Relaxed surfaces of Ti2VIn (P4/mmm)

Miller indices refer to the conventional cell with roughly a = 3.2 Å, c = 6.3 Å. A slab's termination, or an adsorbate's site, needn't be the most stable one. Unless it was free, the lattice is the bulk crystal's, which may come from another functional.

A (001) slab (2 In, 4 Ti and 2 V atoms), relaxed in PBEsol with the first 3 atoms held:
8
Lattice="3.2051 0 0 0 3.2051 0 0 0 25.774" pbc="T T F"
In 1.603 1.603 11.967
Ti 0 0 13.807
V 1.603 1.603 15.195
Ti 0 0 7.34
V 1.603 1.603 8.722
Ti 0 0 10.131
Ti 0 0 16.593
In 1.603 1.603 18.369

A (001) slab (8 In, 16 Ti and 8 V atoms), relaxed in PBEsol:
32
Lattice="3.2051 0 0 0 12.8202 0 0 0 27.6144" pbc="T T F"
In 1.603 7.993 7.423
In 1.603 11.238 7.423
Ti 0 0.174 9.141
Ti 0 6.236 9.141
Ti 0 3.205 9.187
Ti 0 9.615 9.191
V 1.603 7.928 10.524
V 1.603 11.302 10.524
V 1.603 1.675 10.619
V 1.603 4.735 10.619
Ti 0 9.615 11.938
Ti 0 0.009 11.953
Ti 0 3.205 12.014
Ti 0 6.401 11.953
In 1.603 1.592 13.831
In 1.603 4.818 13.831
In 1.603 8.002 13.784
In 1.603 11.229 13.784
Ti 0 9.615 15.601
Ti 0 3.205 15.676
Ti 0 6.419 15.661
Ti 0 12.811 15.661
V 1.603 8.085 16.996
V 1.603 11.145 16.996
V 1.603 1.518 17.091
V 1.603 4.892 17.091
Ti 0 3.205 18.423
Ti 0 9.615 18.427
Ti 0 6.584 18.474
Ti 0 12.646 18.474
In 1.603 1.583 20.191
In 1.603 4.828 20.191
